Relaxed structures from a DFT study of the aqueous cleavage of the Si-Si bond of Si(SiH3)2(OH)-SiH3 (a cluster model of silicon) by OH⁻; 1 further explicit water

They can include metastable forms and fragments. Learned potentials proposed many of the starting structures.

The reactants' complex (13 H, 3 O and 4 Si atoms, charge -1, singlet), relaxed in B3LYP-D4 in a continuum of water:
20
pbc="F F F"
O -0.693 0.808 1.032
Si 0.167 0.344 -0.253
Si 2.122 -0.863 0.305
Si -1.023 -1.083 -1.715
Si 0.909 2.135 -1.603
O 0.154 0.003 3.391
O -3.194 -0.001 1.159
H -0.174 0.299 2.486
H 1.818 -2.113 1.059
H 3.061 -0.066 1.145
H 2.865 -1.262 -0.925
H -1.51 -2.312 -1.024
H -0.157 -1.528 -2.845
H -2.217 -0.42 -2.315
H 1.793 3.075 -0.855
H 1.684 1.64 -2.777
H -0.228 2.942 -2.135
H 0.003 -0.952 3.407
H -3.146 -0.948 1.35
H -2.234 0.3 1.114

The products' complex (13 H, 3 O and 4 Si atoms, charge -1, singlet), relaxed in B3LYP-D4 in a continuum of water:
20
pbc="F F F"
O -0.997 0.332 1.267
Si -0.464 1.313 0.134
Si 1.909 1.368 0.064
Si -1.284 0.855 -2.043
Si -0.462 -2.836 -0.259
O -0.952 2.924 0.315
O 0.694 -0.624 3.013
H -0.692 3.357 1.143
H 2.487 2.027 1.274
H 2.418 2.133 -1.113
H 2.521 0.011 -0.019
H -1.107 2.018 -2.963
H -2.737 0.517 -2.046
H -0.572 -0.292 -2.673
H 0.677 -1.956 -0.607
H -0.497 -3.061 1.206
H -1.735 -2.227 -0.709
H 0.047 -0.268 2.32
H 1.033 -1.448 2.636
H -0.287 -4.145 -0.941

An intermediate (13 H, 3 O and 4 Si atoms, charge -1, singlet), relaxed in B3LYP-D4 in a continuum of water:
20
pbc="F F F"
O 1.576 1.119 0.072
Si -0.052 0.338 -0.16
Si -2.247 -0.668 -0.844
Si -1.219 1.822 1.259
Si 0.509 -1.685 0.918
O 0.156 0.579 -1.844
O 3.597 -0.197 -1.181
H 1.818 1.197 1.006
H -3.128 -1.198 0.253
H -2.137 -1.836 -1.788
H -3.159 0.273 -1.587
H -1.938 2.862 0.46
H -0.404 2.58 2.26
H -2.272 1.102 2.034
H 0.848 -2.734 -0.093
H -0.645 -2.226 1.696
H 1.671 -1.65 1.86
H 0.988 1.026 -2.064
H 3.173 -0.989 -1.543
H 2.864 0.285 -0.714

An intermediate (13 H, 3 O and 4 Si atoms, charge -1, singlet), relaxed in B3LYP-D4 in a continuum of water:
20
pbc="F F F"
O -0.316 0.134 1.849
Si 0.954 0.05 0.789
Si 0.517 1.391 -1.106
Si 2.858 0.755 1.967
Si -2.986 0.039 -0.05
O 1.271 -1.501 0.292
O -0.579 -2.496 -1.428
H -1.218 0.131 1.377
H -0.359 0.716 -2.101
H -0.114 2.684 -0.727
H 1.8 1.711 -1.799
H 3.093 -0.085 3.175
H 2.701 2.167 2.409
H 4.072 0.676 1.109
H -2.85 -1.031 -1.143
H -4.403 -0.34 0.371
H -3.358 1.181 -0.989
H 0.627 -1.898 -0.351
H -0.327 -2.331 -2.35
H -1.384 -1.955 -1.295
